Relaxed crystal structures

RbZrF5 (P-1), relaxed in PBE0:
{"group": "P-1", "cell": {"a": 7.676, "b": 8.773, "c": 11.075, "alpha": 73.15, "beta": 69.73, "gamma": 63.91}, "sites": [["Rb", "2i", 0.2189, 0.0054, 0.2637], ["Rb", "2i", 0.2426, 0.6549, 0.5741], ["Rb", "2i", 0.2761, 0.3308, 0.9195], ["Zr", "2i", 0.218, 0.5305, 0.2455], ["Zr", "2i", 0.2374, 0.8312, 0.932], ["Zr", "2i", 0.2655, 0.158, 0.5802], ["F", "2i", 0.0729, 0.7321, 0.3609], ["F", "2i", 0.0874, 0.0583, 0.0282], ["F", "2i", 0.1044, 0.3759, 0.6992], ["F", "2i", 0.1375, 0.6259, 0.0588], ["F", "2i", 0.1563, 0.3434, 0.2239], ["F", "2i", 0.1663, 0.0213, 0.5236], ["F", "2i", 0.1821, 0.3738, 0.4388], ["F", "2i", 0.1813, 0.7435, 0.8092], ["F", "2i", 0.1887, 0.0424, 0.773], ["F", "2i", 0.3073, 0.7415, 0.1202], ["F", "2i", 0.434, 0.5161, 0.3142], ["F", "2i", 0.4529, 0.9162, 0.9037], ["F", "2i", 0.4685, 0.2189, 0.608], ["F", "2i", 0.4937, 0.0966, 0.4005], ["F", "2i", 0.4921, 0.3855, 0.1174]]}

LuZnF5 (C2/c), relaxed in PBE0:
{"group": "C2/c", "cell": {"a": 8.89, "b": 6.656, "c": 7.43, "beta": 114.29}, "sites": [["Lu", "4e", 0, 0.5534, 0.25], ["Zn", "4a", 0, 0, 0], ["F", "4e", 0, 0.8847, 0.25], ["F", "8f", -0.0098, 0.3166, 0.037], ["F", "8f", 0.2414, 1.0272, 0.1261]]}

RbHfF5 (P-1), relaxed in PBE0:
{"group": "P-1", "cell": {"a": 7.686, "b": 8.771, "c": 11.057, "alpha": 72.79, "beta": 69.42, "gamma": 63.54}, "sites": [["Rb", "2i", 0.2191, 0.0054, 0.2636], ["Rb", "2i", 0.2427, 0.6557, 0.5742], ["Rb", "2i", 0.2766, 0.3307, 0.9189], ["Hf", "2i", 0.2182, 0.5303, 0.2457], ["Hf", "2i", 0.2373, 0.8312, 0.9319], ["Hf", "2i", 0.2655, 0.158, 0.5802], ["F", "2i", 0.0718, 0.7319, 0.3607], ["F", "2i", 0.0868, 0.0579, 0.0277], ["F", "2i", 0.1038, 0.375, 0.6988], ["F", "2i", 0.1384, 0.6262, 0.0592], ["F", "2i", 0.1567, 0.343, 0.2244], ["F", "2i", 0.1664, 0.0224, 0.5231], ["F", "2i", 0.1825, 0.3745, 0.4385], ["F", "2i", 0.1811, 0.7432, 0.8094], ["F", "2i", 0.1891, 0.0415, 0.7731], ["F", "2i", 0.3065, 0.741, 0.12], ["F", "2i", 0.4343, 0.5162, 0.3142], ["F", "2i", 0.4531, 0.9159, 0.9036], ["F", "2i", 0.468, 0.2187, 0.608], ["F", "2i", 0.4943, 0.0968, 0.4006], ["F", "2i", 0.4921, 0.3852, 0.1181]]}

LuCdF5 (C2/c), relaxed in PBE0:
{"group": "C2/c", "cell": {"a": 9.361, "b": 6.847, "c": 8.174, "beta": 115.65}, "sites": [["Cd", "4e", 0, 0.5285, 0.25], ["Lu", "4a", 0, 0, 0], ["F", "4e", 0, 0.8947, 0.25], ["F", "8f", -0.0211, 0.3039, 0.0402], ["F", "8f", 0.2479, 0.0411, 0.1331]]}

LuBeF5 (Pnma), relaxed in PBE0:
{"group": "Pnma", "cell": {"a": 8.199, "b": 6.839, "c": 6.344}, "sites": [["Lu", "4c", 0.9484, 0.25, 0.8446], ["Be", "4c", 0.1024, 0.25, 0.3192], ["F", "4c", -0.0146, 0.25, 0.5044], ["F", "4c", 0.2786, 0.25, 0.3919], ["F", "8d", 0.0678, 0.0719, 0.1669], ["F", "4c", 0.2079, 0.25, 0.802]]}

LuCdF5 (P21/c), relaxed in PBE0:
{"group": "P2_1/n", "cell": {"a": 13.308, "b": 5.166, "c": 5.829, "beta": 118.35}, "sites": [["Lu", "4e", 0.1159, 0.2371, 0.1825], ["Cd", "4e", 0.1214, 0.7617, 0.6789], ["F", "4e", -0.0029, -0.0635, 0.2224], ["F", "4e", 0.0779, 0.6041, -0.0183], ["F", "4e", 0.0835, 0.3844, 0.4851], ["F", "4e", 0.2717, 0.4875, 0.4145], ["F", "4e", 0.2797, 0.5049, 0.9554]]}

LuCdF5 (P21/c), relaxed in PBE0:
{"group": "P2_1/n", "cell": {"a": 12.338, "b": 5.098, "c": 5.802, "beta": 101.14}, "sites": [["Lu", "4e", 0.1131, 0.2371, 0.0944], ["Cd", "4e", 0.1203, 0.7778, 0.5908], ["F", "4e", 0.0053, -0.0642, 0.2313], ["F", "4e", 0.0915, 0.3899, 0.4249], ["F", "4e", 0.0778, 0.6129, 0.9234], ["F", "4e", 0.2775, 0.4446, 0.1767], ["F", "4e", 0.2931, 0.5933, 0.6627]]}

LuMgF5 (P21/c), relaxed in PBE0:
{"group": "P2_1/n", "cell": {"a": 13.569, "b": 4.943, "c": 5.72, "beta": 105.12}, "sites": [["Lu", "4e", 0.1276, 0.2197, 0.2688], ["Mg", "4e", 0.1518, 0.7331, 0.7804], ["F", "4e", -0.0221, 0.0877, 0.2286], ["F", "4e", 0.1101, 0.5698, 0.4636], ["F", "4e", 0.1091, 0.4354, 0.9514], ["F", "4e", 0.2903, 0.4019, 0.3793], ["F", "4e", 0.2943, 0.5543, 0.8705]]}

LuMgF5 (P21/c), relaxed in r2SCAN:
{"group": "P2_1/n", "cell": {"a": 13.911, "b": 4.904, "c": 5.476, "beta": 110.9}, "sites": [["Lu", "4e", 0.1217, 0.1814, 0.2196], ["Mg", "4e", 0.1526, 0.717, 0.7566], ["F", "4e", -0.0326, 0.0829, 0.1873], ["F", "4e", 0.105, 0.5562, 0.4094], ["F", "4e", 0.1085, 0.4141, 0.9007], ["F", "4e", 0.281, 0.3728, 0.3725], ["F", "4e", 0.2981, 0.541, 0.8765]]}

LuZnF5 (C2/c), relaxed in r2SCAN:
{"group": "C2/c", "cell": {"a": 8.848, "b": 6.611, "c": 7.38, "beta": 114.19}, "sites": [["Lu", "4e", 0, 0.5544, 0.25], ["Zn", "4a", 0, 0, 0], ["F", "4e", 0, 0.8861, 0.25], ["F", "8f", -0.011, 0.316, 0.0369], ["F", "8f", 0.2412, 0.0295, 0.1267]]}

LuHgF5 (C2/c), relaxed in PBE0:
{"group": "C2/c", "cell": {"a": 9.404, "b": 7.098, "c": 8.367, "beta": 116.04}, "sites": [["Hg", "4e", 0, 0.5181, 0.25], ["Lu", "4a", 0, 0, 0], ["F", "4e", 0, 0.9388, 0.25], ["F", "8f", -0.0173, 0.296, 0.0245], ["F", "8f", 0.252, 0.0328, 0.1294]]}

LuHgF5 (P63/m), relaxed in PBE0:
{"group": "P6_3/m", "cell": {"a": 10.638, "c": 8.482}, "sites": [["Lu", "6h", 0.5847, 0.7149, 0.25], ["Hg", "6h", 0.41, 0.3007, 0.25], ["F", "6h", 0.3661, 0.53, 0.25], ["F", "6h", 0.6482, 0.5528, 0.25], ["F", "6h", 0.759, 0.9268, 0.25], ["F", "12i", 0.5768, 0.7001, 0.5017]]}

LuCdF5 (C2/c), relaxed in PBE0:
{"group": "C2/c", "cell": {"a": 9.231, "b": 7.084, "c": 7.629, "beta": 112.91}, "sites": [["Lu", "4e", 0, 0.5438, 0.25], ["Cd", "4a", 0, 0, 0], ["F", "4e", 0, 0.8519, 0.25], ["F", "8f", -0.0078, 0.3277, 0.0412], ["F", "8f", 0.253, 0.0309, 0.1365]]}

LuCdF5 (P21/c), relaxed in PBE0:
{"group": "P2_1/c", "cell": {"a": 5.802, "b": 5.098, "c": 12.578, "beta": 105.77}, "sites": [["Lu", "4e", 0.0187, 0.2371, 0.1132], ["Cd", "4e", 0.4706, 0.2223, 0.8798], ["F", "4e", 0.1008, 0.0555, 0.7775], ["F", "4e", 0.1544, 0.6128, 0.0778], ["F", "4e", 0.226, 0.0642, 0.9947], ["F", "4e", 0.3335, 0.6101, 0.9085], ["F", "4e", 0.3696, 0.0933, 0.2069]]}

LuCdF5 (R-3), relaxed in PBE0:
{"group": "R-3", "cell": {"a": 14.105, "c": 9.651}, "sites": [["Lu", "18f", 0.1892, 0.0509, 0.1811], ["Cd", "18f", 0.0782, 0.3069, 0.5], ["F", "18f", 0.3573, 0.0979, 0.0978], ["F", "18f", 0.2094, 0.0645, 0.4082], ["F", "18f", 0.2591, 0.3567, 0.4061], ["F", "18f", 0.2138, 0.1508, -0.0063], ["F", "18f", 0.2418, 0.5412, 0.4405]]}

LuCdF5 (Cc), relaxed in PBE0:
{"group": "Cc", "cell": {"a": 12.421, "b": 5.117, "c": 5.8, "beta": 99.56}, "sites": [["Lu", "4a", 0, 0.2284, 0], ["Cd", "4a", 0.2366, 0.2321, 0.6967], ["F", "4a", 0.0079, 0.3989, 0.6664], ["F", "4a", 0.1065, 0.0486, 0.3192], ["F", "4a", 0.1769, 0.3954, 0.0112], ["F", "4a", 0.3301, 0.0993, 0.4211], ["F", "4a", 0.4036, 0.4339, 0.7613]]}
